Relaxed crystal structures

Ho6BeS5 (C2/m), relaxed in r2SCAN:
{"group": "C2/m", "cell": {"a": 6.757, "b": 11.683, "c": 6.747, "beta": 109.45}, "sites": [["Ho", "4i", 0.2411, 0, 0.7575], ["Ho", "8j", 0.2415, 0.1613, 0.242], ["Be", "2a", 0, 0, 0], ["S", "2d", 0, 0.5, 0.5], ["S", "4g", 0, 0.3343, 0], ["S", "4h", 0, 0.1713, 0.5]]}

Ho4S3 (R-3m), relaxed in r2SCAN:
{"group": "R-3m", "cell": {"a": 3.802, "c": 37.809}, "sites": [["Ho", "6c", 0, 0, 0.1283], ["Ho", "6c", 0, 0, 0.3783], ["S", "3a", 0, 0, 0], ["S", "6c", 0, 0, 0.2478]]}

Ho5BeS4 (I4/m), relaxed in r2SCAN:
{"group": "I4/m", "cell": {"a": 8.718, "c": 5.5}, "sites": [["Ho", "2a", 0, 0, 0], ["Ho", "8h", 0.207, 0.4021, 0], ["Be", "2b", 0, 0, 0.5], ["S", "8h", 0.0971, 0.696, 0]]}

Ho3S2 (R-3m), relaxed in r2SCAN:
{"group": "R-3m", "cell": {"a": 3.786, "c": 28.285}, "sites": [["Ho", "3a", 0, 0, 0], ["Ho", "6c", 0, 0, 0.2164], ["S", "6c", 0, 0, 0.3906]]}

Ho5S4 (R-3m), relaxed in r2SCAN:
{"group": "R-3m", "cell": {"a": 3.809, "c": 47.563}, "sites": [["Ho", "3a", 0, 0, 0], ["Ho", "6c", 0, 0, 0.1969], ["Ho", "6c", 0, 0, 0.4021], ["S", "6c", 0, 0, 0.1018], ["S", "6c", 0, 0, 0.2992]]}

Ho2S (Pnma), relaxed in r2SCAN:
{"group": "Pnma", "cell": {"a": 13.119, "b": 3.728, "c": 6.21}, "sites": [["Ho", "4c", 0.0439, 0.25, 0.2332], ["Ho", "4c", 0.2072, 0.25, 0.7639], ["S", "4c", 0.3793, 0.25, 1.0036]]}

Ho7S8 (Fm-3m), relaxed in r2SCAN:
{"group": "Fm-3m", "cell": {"a": 10.93}, "sites": [["Ho", "4b", 0.5, 0.5, 0.5], ["Ho", "24d", 0, 0.25, 0.25], ["S", "8c", 0.25, 0.25, 0.25], ["S", "24e", 0.2495, 0, 0]]}
